Relaxed structures: Im-3m Ta(100) on Fm-3m TaN(100)

8 cells of Ta(100) on 9 of TaN(100), with [011] along [011]; the film is strained by −0.1% and −0.1% in the plane and +0.2% along its normal. The learned potential PET-MAD placed the film on the substrate, for up to three pairs of terminations. DFT then relaxed up to 6 Å on each side of the interface, with the rest of the substrate held and the rest of the film rigid, and the same atoms of each slab alone.

The interface (N54Ta110), relaxed in r2SCAN+rVV10:
164
Lattice="9.3095 0 0 0 9.3095 0 0 0 38.4" pbc="T T F"
N 2.826 3.003 7.546
N 5.929 3.003 7.546
N 9.032 3.003 7.546
N 2.826 6.106 7.546
N 5.929 6.106 7.546
N 9.032 6.106 7.546
N 2.826 9.209 7.546
N 5.929 9.209 7.546
N 9.032 9.209 7.546
Ta 1.272 1.448 7.907
Ta 4.376 1.448 7.907
Ta 7.479 1.448 7.907
Ta 1.272 4.551 7.907
Ta 4.376 4.551 7.907
Ta 7.479 4.551 7.907
Ta 1.272 7.654 7.907
Ta 4.376 7.654 7.907
Ta 7.479 7.654 7.907
Ta 2.865 3.025 9.832
Ta 5.969 3.025 9.832
Ta 9.072 3.025 9.832
Ta 2.865 6.128 9.832
Ta 5.969 6.128 9.832
Ta 9.072 6.128 9.832
Ta 2.865 9.231 9.832
Ta 5.969 9.231 9.832
Ta 9.072 9.231 9.832
N 1.314 1.476 10.084
N 4.418 1.476 10.084
N 7.521 1.476 10.084
N 1.314 4.58 10.084
N 4.418 4.58 10.084
N 7.521 4.58 10.084
N 1.314 7.683 10.084
N 4.418 7.683 10.084
N 7.521 7.683 10.084
N 2.802 3.011 12.087
N 5.905 3.011 12.087
N 9.009 3.011 12.087
N 2.802 6.114 12.087
N 5.905 6.114 12.087
N 9.009 6.114 12.087
N 2.802 9.217 12.087
N 5.905 9.217 12.087
N 9.009 9.217 12.087
Ta 1.259 1.462 12.299
Ta 4.362 1.462 12.299
Ta 7.465 1.462 12.299
Ta 1.259 4.565 12.299
Ta 4.362 4.565 12.299
Ta 7.465 4.565 12.299
Ta 1.259 7.668 12.299
Ta 4.362 7.668 12.299
Ta 7.465 7.668 12.299
Ta 0.017 0.125 14.271
Ta 3.108 0.13 14.261
Ta 6.24 0.119 14.26
Ta 0.013 3.262 14.273
Ta 3.095 3.27 14.261
Ta 6.228 3.254 14.259
Ta 3.104 6.348 14.271
Ta 6.238 6.343 14.275
Ta 0.011 6.355 14.277
N 4.653 1.69 14.464
N 1.553 1.688 14.573
N 7.761 1.685 14.576
N 1.54 4.798 14.64
N 4.656 4.793 14.579
N 7.761 4.791 14.637
N 1.547 7.886 14.637
N 4.657 7.889 14.577
N 7.762 7.886 14.641
N 3.059 0.108 16.531
N 6.142 0.095 16.532
N 9.264 0.088 16.511
N 3.061 3.177 16.534
N 6.151 3.199 16.544
N 9.263 3.205 16.512
N 3.049 6.302 16.506
N 6.167 6.302 16.517
N 9.262 6.308 16.575
Ta 4.602 1.634 16.669
Ta 1.507 1.638 16.771
Ta 7.678 1.637 16.771
Ta 4.587 4.722 16.773
Ta 1.485 4.767 16.847
Ta 7.728 4.762 16.849
Ta 1.494 7.836 16.849
Ta 7.721 7.842 16.848
Ta 4.587 7.863 16.77
N 4.628 1.662 18.618
Ta 9.291 0.231 18.789
Ta 9.291 3.1 18.792
Ta 2.965 3.339 18.802
Ta 6.3 3.326 18.804
Ta 3.203 6.318 18.793
Ta 6.077 6.317 18.788
Ta 9.291 6.318 18.832
Ta 2.976 9.307 18.801
Ta 6.303 9.305 18.803
N 1.603 1.665 19.027
N 7.67 1.663 19.033
N 4.638 4.7 19.035
N 4.64 7.933 19.03
N 1.458 4.84 19.376
N 7.811 4.839 19.368
N 1.46 7.798 19.35
N 7.813 7.798 19.367
Ta 2.343 1.655 21.094
Ta 6.91 1.66 21.099
Ta 4.635 3.938 21.099
Ta 4.631 8.678 21.097
Ta 9.287 4.246 21.189
Ta 2.042 6.312 21.186
Ta 7.221 6.312 21.189
Ta 9.289 8.376 21.184
Ta 9.283 1.651 22.696
Ta 4.626 6.308 22.698
Ta 4.627 1.653 22.812
Ta 2.327 3.955 22.82
Ta 6.929 3.954 22.819
Ta 2.327 8.662 22.821
Ta 6.929 8.663 22.819
Ta 9.282 6.309 22.965
Ta 2.273 1.653 24.435
Ta 6.978 1.652 24.438
Ta 4.626 4.003 24.437
Ta 4.626 8.608 24.435
Ta 9.281 3.927 24.46
Ta 2.35 6.306 24.461
Ta 6.901 6.307 24.46
Ta 9.28 8.686 24.461
Ta 4.624 1.65 26.091
Ta 9.279 1.65 26.091
Ta 2.296 3.977 26.091
Ta 6.951 3.977 26.091
Ta 4.624 6.305 26.091
Ta 9.279 6.305 26.091
Ta 2.296 8.632 26.091
Ta 6.951 8.632 26.091
Ta 2.295 1.649 27.771
Ta 6.949 1.649 27.771
Ta 4.622 3.976 27.771
Ta 9.277 3.976 27.771
Ta 2.295 6.303 27.771
Ta 6.949 6.303 27.771
Ta 4.622 8.631 27.771
Ta 9.277 8.631 27.771
Ta 4.619 1.647 29.438
Ta 9.273 1.647 29.438
Ta 2.291 3.975 29.438
Ta 6.946 3.975 29.438
Ta 4.619 6.302 29.438
Ta 9.273 6.302 29.438
Ta 2.291 8.63 29.438
Ta 6.946 8.63 29.438
Ta 2.289 1.648 30.88
Ta 6.944 1.648 30.88
Ta 4.617 3.975 30.88
Ta 9.272 3.975 30.88
Ta 2.289 6.302 30.88
Ta 6.944 6.302 30.88
Ta 4.617 8.63 30.88
Ta 9.272 8.63 30.88

The strained slab of Im-3m Ta(100) alone (Ta56), relaxed in r2SCAN+rVV10:
56
Lattice="9.3095 0 0 0 9.3095 0 0 0 23.04" pbc="T T F"
Ta 2.082 1.489 6.746
Ta 6.737 1.489 6.746
Ta 4.409 3.816 6.746
Ta 9.064 3.816 6.746
Ta 2.082 6.144 6.746
Ta 6.737 6.144 6.746
Ta 4.409 8.471 6.746
Ta 9.064 8.471 6.746
Ta 4.411 1.489 8.191
Ta 9.066 1.489 8.191
Ta 2.083 3.817 8.191
Ta 6.738 3.817 8.191
Ta 4.411 6.144 8.191
Ta 9.066 6.144 8.191
Ta 2.083 8.471 8.191
Ta 6.738 8.471 8.191
Ta 2.085 1.49 9.828
Ta 6.74 1.49 9.828
Ta 4.412 3.817 9.828
Ta 9.067 3.817 9.828
Ta 2.085 6.144 9.828
Ta 6.74 6.144 9.828
Ta 4.412 8.472 9.828
Ta 9.067 8.472 9.828
Ta 4.413 1.49 11.516
Ta 9.068 1.49 11.516
Ta 2.086 3.817 11.516
Ta 6.741 3.817 11.516
Ta 4.413 6.144 11.516
Ta 9.068 6.144 11.516
Ta 2.086 8.472 11.516
Ta 6.741 8.472 11.516
Ta 2.084 1.489 13.195
Ta 6.739 1.489 13.195
Ta 4.412 3.816 13.195
Ta 9.066 3.816 13.195
Ta 2.084 6.143 13.195
Ta 6.739 6.143 13.195
Ta 4.412 8.471 13.195
Ta 9.066 8.471 13.195
Ta 4.408 1.487 14.863
Ta 9.063 1.487 14.863
Ta 2.08 3.815 14.863
Ta 6.735 3.815 14.863
Ta 4.408 6.142 14.863
Ta 9.063 6.142 14.863
Ta 2.08 8.469 14.863
Ta 6.735 8.469 14.863
Ta 2.079 1.487 16.305
Ta 6.734 1.487 16.305
Ta 4.406 3.815 16.305
Ta 9.061 3.815 16.305
Ta 2.079 6.142 16.305
Ta 6.734 6.142 16.305
Ta 4.406 8.47 16.305
Ta 9.061 8.47 16.305
